Relaxed point defects in In2SeS2 (I41md)

Each is one defect in a periodic cell, named by the atoms that it adds and removes. Nearby atoms may have rearranged, and its site needn't be the most stable one. Unless it was free, the lattice is the bulk crystal's, which may come from another functional.

Se in place of one In atom (In19S20Se11, charge +1), loosely relaxed in r2SCAN+rVV10:
50
Lattice="0 0 -11.2445 10.986 3.662 -5.6223 3.662 -10.986 -5.6223" pbc="T T T"
In 12.836 -3.62 -19.769
Se 11.091 -7.385 -18.442
S 12.792 -3.683 -17.305
S 9.11 -3.689 -17.168
In 10.946 -5.39 -16.91
In 10.957 -1.961 -16.873
In 11.138 1.922 -16.803
Se 7.436 -7.383 -15.702
Se 7.363 0.073 -15.704
S 3.651 -9.141 -14.718
S 3.644 -5.519 -14.376
S 11.025 -5.479 -14.431
S 11.029 -1.811 -14.401
S 10.917 1.883 -14.355
In 12.82 -7.215 -14.198
In 5.457 -7.266 -14.146
In 9.357 -7.363 -14.026
In 9.266 -0.025 -14.047
In 5.461 0.081 -14.036
Se 7.279 -3.691 -12.872
Se 13.423 -3.653 -12.377
S 5.507 -7.412 -11.695
S 9.198 -7.329 -11.567
S 13.099 -7.012 -11.626
S 9.201 -0.099 -11.574
S 5.548 0.046 -11.563
S 2.025 -0.219 -11.531
In 7.326 -5.649 -11.28
In 7.371 -9.075 -11.236
In 7.304 -1.749 -11.246
In 7.442 1.67 -11.176
Se 3.558 -3.664 -10.099
Se 10.845 -3.688 -10.057
S 7.316 -9.177 -8.769
S 7.24 -5.549 -8.816
S 7.234 -1.856 -8.773
S 7.504 1.865 -8.689
In 5.533 -3.709 -8.532
In 8.933 -3.696 -8.39
In 1.687 -3.565 -8.398
Se 3.843 0.003 -7.266
Se 10.689 0.034 -7.173
S 5.461 -3.828 -6.053
S 1.806 -3.455 -5.929
Se 3.733 -9.13 -5.749
In 3.481 -5.269 -5.584
In 3.823 -1.916 -5.628
Se 0.181 -0.05 -4.444
S 3.87 -1.872 -3.167
In 2.071 -0.152 -2.739

Se in place of one In atom (In19S20Se11, charge +2, atomic moments summing to 0.6 μB), relaxed in r2SCAN+rVV10:
50
Lattice="0 0 -11.2445 10.986 3.662 -5.6223 3.662 -10.986 -5.6223" pbc="T T T"
In 12.767 -3.443 -19.889
Se 11.033 -7.409 -18.541
S 12.826 -3.706 -17.439
S 9.183 -3.694 -17.31
In 11.008 -5.425 -16.991
In 10.998 -1.975 -16.937
In 10.808 1.878 -16.765
Se 14.577 -7.211 -15.663
Se 7.338 -0.077 -15.681
Se 7.203 -7.971 -15.485
S 3.437 -9.21 -14.74
S 10.958 -5.489 -14.497
S 11.025 -1.889 -14.472
S 3.733 -5.495 -14.319
S 10.997 1.788 -14.328
In 9.283 -7.287 -14.055
In 5.382 -0.049 -14.073
In 12.643 -7.362 -14.038
In 9.275 -0.083 -14.048
In 5.239 -7.455 -13.932
Se 7.184 -3.694 -12.891
S 9.057 -7.256 -11.603
S 9.164 -0.068 -11.593
S 5.464 -0.009 -11.608
S 5.374 -7.435 -11.499
S 12.729 -7.367 -11.538
S 1.578 0.233 -11.544
In 7.289 -1.74 -11.286
In 7.347 1.666 -11.262
In 7.326 -9.048 -11.239
In 7.136 -5.605 -11.239
Se 10.867 -3.552 -10.257
Se 3.684 -3.543 -10.099
S 7.381 -9.129 -8.765
S 7.201 -5.408 -8.779
S 7.376 -1.735 -8.82
S 7.273 1.813 -8.777
In 1.746 -3.73 -8.494
In 8.999 -3.647 -8.526
In 5.591 -3.447 -8.433
Se 3.362 0.008 -7.218
Se 11.075 0.055 -7.227
Se 5.34 -7.333 -6.373
S 1.984 -3.942 -6.019
S 5.6 -3.3 -5.939
Se 3.613 -9.224 -5.725
In 3.489 -1.92 -5.586
In 4.095 -5.218 -5.51
S 3.523 -1.798 -3.099
In 1.923 0.128 -2.883

In in place of one S atom (In21S19Se10, charge +1), loosely relaxed in r2SCAN+rVV10:
50
Lattice="0 0 -11.2445 10.986 3.662 -5.6223 3.662 -10.986 -5.6223" pbc="T T T"
In 13.123 -4.036 -20.105
Se 11.282 -7.361 -18.504
S 12.915 -3.82 -17.566
S 9.27 -3.511 -17.271
In 11.274 -1.926 -17.091
In 10.981 -5.334 -16.968
In 10.986 2.049 -16.887
Se 7.14 -7.108 -15.565
S 11.135 -1.867 -14.606
S 10.987 -5.472 -14.486
S 3.41 -5.407 -14.5
S 10.912 1.762 -14.413
In 9.235 -7.278 -14.164
In 9.274 -0.204 -14.235
In 5.397 0.075 -14.243
In 12.619 -7.332 -14.015
In 5.673 -5.99 -13.803
Se 7.348 -3.921 -12.825
In 3.667 -10.312 -12.682
S 9.077 -0.246 -11.759
S 5.455 0.064 -11.754
S 9.194 -7.491 -11.663
S 12.74 -7.335 -11.57
S 5.492 -7.143 -11.578
In 7.197 -9.01 -11.393
In 7.097 -1.781 -11.352
S 1.727 0.237 -11.397
In 7.418 1.621 -11.322
In 7.547 -5.744 -10.965
Se 10.917 -3.571 -10.199
Se 3.721 -3.61 -10.076
Se 11.035 3.32 -9.83
S 7.325 -9.077 -8.899
S 7.252 -1.795 -8.888
S 7.25 1.828 -8.869
S 7.438 -5.443 -8.568
In 1.754 -3.66 -8.487
In 9.102 -3.487 -8.484
In 5.623 -3.658 -8.4
Se 3.708 -7.354 -7.297
Se 11.228 0.142 -7.297
Se 3.288 -0.072 -7.23
S 1.748 -3.717 -6.023
S 5.429 -3.583 -5.941
In 3.651 -5.39 -5.738
In 3.493 -1.985 -5.534
In 3.423 -9.085 -5.37
Se 7.332 -0.097 -4.608
S 3.644 -1.76 -3.083
In 2.002 0.146 -2.604

In in place of one S atom (In21S19Se10, charge +3), relaxed in r2SCAN+rVV10:
50
Lattice="0 0 -11.2445 10.986 3.662 -5.6223 3.662 -10.986 -5.6223" pbc="T T T"
In 13.262 -4.166 -19.441
Se 11.53 -7.298 -18.227
S 9.269 -3.512 -17.277
S 12.931 -3.582 -17.046
In 11.128 -1.8 -17.029
In 11.01 2.166 -16.781
In 11.034 -5.215 -16.717
Se 14.583 -7.199 -15.565
Se 7.156 -7.134 -15.625
S 10.994 -1.791 -14.549
S 3.473 -5.662 -14.447
S 10.905 -5.545 -14.286
In 5.396 0.074 -14.283
S 10.954 1.841 -14.311
In 9.2 -0.094 -14.167
In 12.509 -7.483 -14.068
In 9.173 -7.385 -14.135
In 5.824 -5.987 -13.8
In 3.481 -10.415 -12.941
Se 7.508 -3.97 -12.828
S 5.451 -0.009 -11.785
S 9.143 -7.646 -11.655
S 9.099 -0.248 -11.71
S 12.789 -7.155 -11.59
S 5.457 -7.054 -11.558
S 1.755 0.335 -11.576
In 7.037 -8.987 -11.362
In 7.133 -1.837 -11.377
In 7.391 1.542 -11.262
In 7.59 -5.795 -10.957
Se 3.75 -3.706 -9.966
Se 11.337 -4.012 -9.917
S 7.258 -9.145 -8.896
S 7.429 -1.964 -8.931
S 7.188 1.693 -8.802
S 7.531 -5.575 -8.543
In 9.252 -3.696 -8.498
In 1.761 -3.768 -8.408
In 5.737 -3.767 -8.36
Se 3.683 -6.955 -7.627
Se 2.716 0 -7.186
Se 11.171 0.289 -7.222
In 3.526 -9.104 -6.422
S 1.647 -3.761 -5.941
S 5.364 -3.54 -5.919
In 3.588 -5.356 -5.643
In 3.381 -1.991 -5.642
Se 7.359 0.106 -4.626
S 3.685 -1.844 -3.187
In 2.021 -0.049 -2.792

In in place of one S atom (In21S19Se10, charge -1), loosely relaxed in r2SCAN+rVV10:
50
Lattice="0 0 -11.2445 10.986 3.662 -5.6223 3.662 -10.986 -5.6223" pbc="T T T"
In 12.841 -4.056 -20.107
Se 11.257 -7.281 -18.404
S 12.758 -3.664 -17.489
S 9.114 -3.601 -17.212
In 11.041 -1.917 -17.016
In 10.996 2.016 -16.88
In 10.951 -5.282 -16.837
Se 7.671 -7.115 -15.861
Se 7.309 -0.014 -15.705
In 5.476 -7.768 -14.515
S 3.678 -5.784 -14.488
S 10.988 -1.797 -14.516
S 11.091 -5.386 -14.366
S 10.946 1.829 -14.382
In 9.229 -0.056 -14.066
In 5.396 -0.007 -14.055
In 9.359 -7.229 -14.037
In 12.752 -7.223 -13.954
In 3.578 -10.04 -12.976
Se 7.189 -3.568 -12.877
S 5.568 -7.366 -11.888
S 9.176 -7.256 -11.575
S 9.128 0.008 -11.601
S 5.496 0.062 -11.587
S 12.845 -7.279 -11.507
S 1.847 0.029 -11.473
In 7.345 -8.988 -11.253
In 7.254 -5.585 -11.345
In 7.311 -1.694 -11.187
In 7.305 1.751 -11.17
Se 3.596 -3.61 -10.079
Se 10.705 -3.247 -10.144
S 7.241 -5.457 -8.855
S 7.377 -9.125 -8.775
S 7.179 -1.76 -8.728
S 7.41 1.886 -8.713
In 1.71 -3.678 -8.408
In 5.529 -3.649 -8.449
In 8.934 -3.599 -8.436
Se 10.962 0.099 -7.276
Se 3.699 -7.431 -7.239
Se 3.631 -0.064 -7.133
S 1.819 -3.719 -5.955
S 5.47 -3.697 -5.984
In 3.672 -5.48 -5.646
In 3.645 -2.03 -5.519
In 3.659 -9.102 -5.189
Se 0.077 -0.124 -4.3
S 3.677 -1.847 -3.061
In 2.016 0.064 -2.662

In in place of one S atom (In21S19Se10, charge +2, atomic moments summing to 0.7 μB), relaxed in r2SCAN+rVV10:
50
Lattice="0 0 -11.2445 10.986 3.662 -5.6223 3.662 -10.986 -5.6223" pbc="T T T"
In 13.233 -4.087 -19.92
Se 11.525 -7.368 -18.398
S 12.982 -3.788 -17.416
S 9.319 -3.532 -17.295
In 11.281 -1.911 -17.089
In 11.048 -5.308 -16.895
In 11.003 2.039 -16.883
Se 7.111 -7.128 -15.561
S 11.103 -1.849 -14.609
S 10.956 -5.474 -14.425
S 3.422 -5.448 -14.419
S 10.93 1.768 -14.388
In 5.367 0.086 -14.256
In 9.213 -7.306 -14.165
In 9.242 -0.195 -14.223
In 12.6 -7.319 -13.997
In 5.738 -5.956 -13.77
In 3.512 -10.475 -12.81
Se 7.445 -3.945 -12.823
S 9.116 -0.301 -11.751
S 5.473 0.063 -11.764
S 9.154 -7.58 -11.674
S 12.758 -7.328 -11.535
S 5.455 -7.06 -11.535
In 7.073 -8.972 -11.393
In 7.102 -1.81 -11.372
S 1.749 0.21 -11.44
In 7.475 1.552 -11.276
In 7.576 -5.765 -10.948
Se 11.092 -3.713 -10.135
Se 3.739 -3.662 -10.03
Se 10.964 3.396 -9.93
S 7.277 -9.075 -8.909
S 7.324 -1.853 -8.914
S 7.26 1.817 -8.839
S 7.483 -5.476 -8.544
In 1.77 -3.714 -8.451
In 9.175 -3.555 -8.515
In 5.669 -3.688 -8.374
Se 11.25 0.15 -7.301
Se 3.703 -7.327 -7.183
Se 2.843 -0.011 -7.207
S 1.677 -3.754 -5.99
S 5.362 -3.492 -5.926
In 3.63 -5.343 -5.645
In 3.365 -1.961 -5.573
In 3.477 -9.132 -5.363
Se 7.325 -0.008 -4.608
S 3.593 -1.736 -3.126
In 1.948 0.152 -2.666

In in place of one S atom (In21S19Se10, charge +4, atomic moments summing to 0.6 μB), relaxed in r2SCAN+rVV10:
50
Lattice="0 0 -11.2445 10.986 3.662 -5.6223 3.662 -10.986 -5.6223" pbc="T T T"
In 12.632 -2.924 -19.572
Se 11.69 -7.373 -18.352
S 9.187 -3.699 -17.218
S 12.892 -3.548 -17.246
In 11.092 -5.308 -16.918
In 11.046 2.047 -16.782
In 10.914 -1.925 -16.743
Se 7.187 -7.032 -15.635
S 11.128 -5.563 -14.451
S 3.604 -5.243 -14.518
S 10.909 -1.924 -14.308
In 5.471 0.226 -14.337
S 11.023 1.75 -14.307
In 9.23 -7.253 -14.163
In 9.208 -0.085 -14.075
In 12.561 -7.571 -14.014
In 5.849 -5.968 -13.773
Se 7.515 -3.927 -12.82
In 3.633 -10.88 -12.339
S 5.461 0.086 -11.845
S 9.176 -7.565 -11.68
S 5.464 -7.073 -11.586
S 9.099 -0.227 -11.621
S 1.854 0.158 -11.557
S 12.861 -7.216 -11.544
In 7.1 -8.971 -11.447
In 7.092 -1.785 -11.398
In 7.397 1.576 -11.24
In 7.583 -5.764 -10.967
Se 3.598 -3.93 -10.106
Se 10.945 -3.404 -10.076
Se 11.013 2.732 -9.729
S 7.181 -9.14 -8.962
S 7.13 -1.854 -8.929
S 7.118 1.728 -8.795
S 7.455 -5.512 -8.573
In 5.569 -3.79 -8.527
In 1.728 -3.861 -8.413
In 8.98 -3.496 -8.434
Se 3.696 -7.102 -7.568
Se 2.869 -0.038 -7.235
Se 10.976 0.038 -7.106
In 3.671 -9.21 -6.278
S 5.483 -3.559 -6.063
S 1.781 -3.75 -5.958
In 3.739 -5.341 -5.738
In 3.56 -1.993 -5.676
Se 7.47 0.263 -4.622
S 3.928 -1.808 -3.238
In 2.139 -0.159 -2.78

In in place of one S atom (In21S19Se10, charge -2, atomic moments summing to 0.6 μB), loosely relaxed in r2SCAN+rVV10:
50
Lattice="0 0 -11.2445 10.986 3.662 -5.6223 3.662 -10.986 -5.6223" pbc="T T T"
In 12.91 -4.193 -20.015
Se 11.229 -7.229 -18.399
S 12.793 -3.589 -17.338
S 9.128 -3.583 -17.201
In 11.05 -1.898 -16.983
In 10.978 2.03 -16.893
In 10.998 -5.235 -16.802
Se 7.632 -7.175 -15.859
Se 7.303 0.021 -15.677
In 5.429 -7.938 -14.458
S 3.702 -5.857 -14.503
S 10.959 -1.792 -14.471
S 10.966 1.822 -14.404
S 11.074 -5.418 -14.341
In 9.331 -7.249 -14.05
In 12.739 -7.282 -13.994
In 5.367 -0.026 -14.049
In 9.232 -0.024 -14.043
In 3.592 -10.075 -13.027
Se 7.244 -3.543 -12.843
S 5.548 -7.292 -11.769
S 9.175 -7.261 -11.584
S 12.806 -7.306 -11.554
S 5.475 0.041 -11.58
S 9.102 0.075 -11.583
S 1.84 0.005 -11.548
In 7.271 -5.574 -11.319
In 7.3 -8.951 -11.237
In 7.331 -1.663 -11.159
In 7.224 1.8 -11.19
Se 3.624 -3.565 -10.055
Se 10.795 -3.217 -10.092
S 7.346 -9.159 -8.767
S 7.326 -5.458 -8.822
S 7.18 -1.783 -8.708
S 7.368 1.853 -8.731
In 1.72 -3.705 -8.4
In 5.559 -3.72 -8.429
In 8.99 -3.574 -8.431
Se 3.649 -7.258 -7.448
Se 10.928 0.093 -7.275
Se 3.694 -0.03 -7.125
S 5.489 -3.715 -5.967
S 1.832 -3.692 -5.948
In 3.659 -5.503 -5.643
In 3.685 -2.024 -5.552
In 3.637 -9.042 -5.404
Se 0.041 -0.081 -4.393
S 3.679 -1.886 -3.088
In 1.974 -0.005 -2.73

In in place of one Se atom (In21S20Se9, charge +1), relaxed in r2SCAN+rVV10:
50
Lattice="0 0 -11.2445 10.986 3.662 -5.6223 3.662 -10.986 -5.6223" pbc="T T T"
In 12.894 -3.718 -19.728
Se 10.896 -7.301 -18.459
S 12.806 -3.653 -17.243
S 9.143 -3.611 -17.19
In 10.974 -1.935 -16.864
In 10.976 -5.353 -16.844
In 11.097 2.111 -16.808
Se 7.263 -6.831 -15.747
Se 7.512 0.466 -15.642
S 3.694 -9.093 -14.619
S 11.155 -5.616 -14.401
S 3.519 -5.445 -14.388
S 4.2 -1.992 -14.432
S 10.934 -1.679 -14.386
S 11.168 2.003 -14.339
In 5.329 -7.211 -14.168
In 5.511 0.119 -14.154
In 9.119 -7.078 -14.06
In 12.403 -7.83 -14.039
In 9.371 0.288 -13.945
Se 7.533 -3.603 -12.808
S 1.832 0.155 -11.798
S 5.509 -7.329 -11.706
S 5.482 -0.077 -11.689
S 12.767 -7.404 -11.582
S 9.162 -7.267 -11.597
In 7.366 -9.034 -11.372
S 9.139 0.275 -11.421
In 7.314 -5.595 -11.245
In 7.373 -1.673 -11.19
In 7.031 1.8 -11.168
Se 3.653 -3.712 -10.095
Se 10.929 -3.674 -10.078
In 10.897 1.737 -9.573
S 7.21 -9.316 -8.927
S 7.317 -5.575 -8.778
S 7.307 -1.868 -8.742
S 6.681 1.717 -8.739
In 5.599 -3.757 -8.49
In 9.012 -3.729 -8.428
In 1.765 -3.601 -8.421
Se 3.326 -7.176 -7.337
Se 3.791 -0.05 -7.298
Se 11.491 0.109 -7.157
S 5.499 -3.814 -6.038
In 3.542 -9.222 -5.873
S 1.84 -3.471 -5.914
In 3.551 -5.364 -5.595
In 3.897 -1.934 -5.633
In 2.172 -0.461 -2.993

In in place of one Se atom (In21S20Se9, charge +3), relaxed in r2SCAN+rVV10:
50
Lattice="0 0 -11.2445 10.986 3.662 -5.6223 3.662 -10.986 -5.6223" pbc="T T T"
In 12.942 -3.507 -19.759
Se 12.442 -7.301 -17.905
S 9.235 -3.847 -17.325
S 12.897 -3.393 -17.271
In 10.854 -1.899 -16.987
In 11.26 -5.205 -16.794
In 10.953 1.895 -16.787
Se 7.269 -7.356 -15.778
S 3.7 -5.38 -14.521
S 10.931 -1.954 -14.524
S 3.683 -9.04 -14.334
S 10.979 -5.475 -14.342
S 10.993 1.697 -14.346
In 9.213 -7.36 -14.189
In 5.405 0.026 -14.177
In 5.393 -7.17 -14.078
In 9.254 -0.143 -14.086
In 12.539 -7.314 -13.792
Se 7.347 -3.68 -12.954
S 9.031 -7.513 -11.714
S 5.62 0.158 -11.702
S 5.37 -7.133 -11.599
S 9.289 -0.21 -11.604
S 1.829 -0.065 -11.451
S 12.84 -7.279 -11.407
In 7.367 -5.583 -11.292
In 7.297 -1.768 -11.306
In 7.036 -8.93 -11.207
In 7.615 1.574 -11.197
Se 11.028 -3.698 -10.153
Se 3.642 -3.695 -10.142
S 7.259 -9.133 -8.754
S 7.33 -5.507 -8.834
S 7.34 -1.846 -8.845
S 7.366 1.795 -8.75
In 9.069 -3.697 -8.559
In 1.716 -3.854 -8.513
In 5.601 -3.653 -8.546
Se 3.852 -7.436 -7.294
Se 10.792 0.092 -7.301
Se 2.228 -0.047 -6.691
S 5.424 -3.497 -6.07
S 1.755 -3.948 -6.026
In 3.796 -5.441 -5.74
In 3.397 -2.137 -5.551
In 3.732 -9.241 -5.531
In 0.019 -0.008 -5.069
Se 7.359 0.04 -4.519
S 3.638 -1.85 -3.101
In 2.039 -0.012 -2.613

In in place of one Se atom (In21S20Se9, charge -1), relaxed in r2SCAN+rVV10:
50
Lattice="0 0 -11.2445 10.986 3.662 -5.6223 3.662 -10.986 -5.6223" pbc="T T T"
In 12.955 -3.726 -19.661
Se 10.79 -7.358 -18.426
S 12.827 -3.772 -17.192
S 9.151 -3.642 -17.165
In 11.028 1.986 -17.007
In 10.915 -5.421 -16.796
In 11.041 -1.992 -16.818
Se 7.417 -7.201 -15.597
Se 7.242 -0.034 -15.601
S 3.706 -9.17 -14.481
S 10.968 1.84 -14.503
In 12.905 -7.551 -14.386
S 11.102 -5.528 -14.371
S 10.979 -1.804 -14.35
S 3.651 -5.517 -14.334
In 5.417 -7.345 -14.069
In 9.235 0.041 -14.062
In 5.278 -0.027 -13.961
In 9.371 -7.271 -13.944
Se 7.354 -3.651 -12.792
S 12.811 -7.385 -11.753
S 1.826 0.045 -11.764
S 5.548 -7.389 -11.593
S 9.098 0.092 -11.582
S 9.232 -7.226 -11.479
S 5.42 -0.085 -11.497
In 10.981 3.329 -11.315
In 7.482 -9.015 -11.152
In 7.32 -5.615 -11.197
In 7.329 -1.698 -11.187
In 7.152 1.712 -11.133
Se 3.67 -3.66 -10.02
Se 10.989 -3.709 -10.017
S 7.375 -9.108 -8.715
S 7.308 -5.503 -8.725
S 7.347 -1.844 -8.721
S 7.17 1.73 -8.687
In 5.608 -3.67 -8.388
In 9.049 -3.684 -8.388
In 1.702 -3.617 -8.426
Se 3.482 -7.23 -7.192
Se 11.132 -0.095 -7.235
Se 3.906 0.053 -7.192
S 1.83 -3.523 -5.953
S 5.495 -3.69 -5.926
In 3.613 -9.329 -5.746
In 3.757 -1.88 -5.561
In 3.6 -5.325 -5.547
In 1.736 0.058 -3.161
S 3.646 -1.865 -3.125

In in place of one Se atom (In21S20Se9, charge +2, atomic moments summing to 0.6 μB), relaxed in r2SCAN+rVV10:
50
Lattice="0 0 -11.2445 10.986 3.662 -5.6223 3.662 -10.986 -5.6223" pbc="T T T"
In 12.918 -3.698 -19.716
Se 10.904 -7.313 -18.508
S 12.833 -3.668 -17.235
S 9.151 -3.619 -17.197
In 10.983 -5.362 -16.899
In 11.002 -1.969 -16.854
In 11.091 2.084 -16.807
Se 7.335 -6.951 -15.742
Se 7.432 0.451 -15.641
S 3.705 -9.09 -14.598
S 11.218 -5.619 -14.453
S 3.564 -5.434 -14.35
S 10.916 -1.685 -14.376
S 11.102 1.995 -14.34
In 5.369 -7.219 -14.167
In 12.513 -7.77 -14.077
In 5.444 0.143 -14.127
In 9.199 -7.108 -14.046
In 9.319 0.251 -13.98
Se 7.48 -3.594 -12.818
S 1.814 0.164 -11.751
S 5.517 -7.316 -11.705
S 5.444 -0.057 -11.663
S 12.807 -7.396 -11.644
S 9.181 -7.266 -11.59
In 7.364 -9.016 -11.395
S 9.105 0.237 -11.442
In 7.326 -5.589 -11.251
In 7.3 -1.7 -11.169
In 7.019 1.81 -11.208
Se 10.955 -3.618 -10.07
Se 3.62 -3.711 -10.031
In 10.945 1.446 -9.728
S 7.151 -9.282 -8.941
S 7.334 -5.574 -8.78
S 6.869 1.716 -8.753
S 7.284 -1.877 -8.728
In 5.601 -3.785 -8.464
In 9.02 -3.716 -8.438
In 1.711 -3.583 -8.387
Se 3.298 -7.131 -7.303
Se 3.833 -0.015 -7.343
Se 11.451 0.089 -7.177
S 5.487 -3.791 -6.005
In 3.54 -9.172 -5.835
S 1.815 -3.401 -5.845
In 3.931 -1.878 -5.666
In 3.558 -5.343 -5.542
S 4.072 -1.953 -3.199
In 2.118 -0.386 -2.911
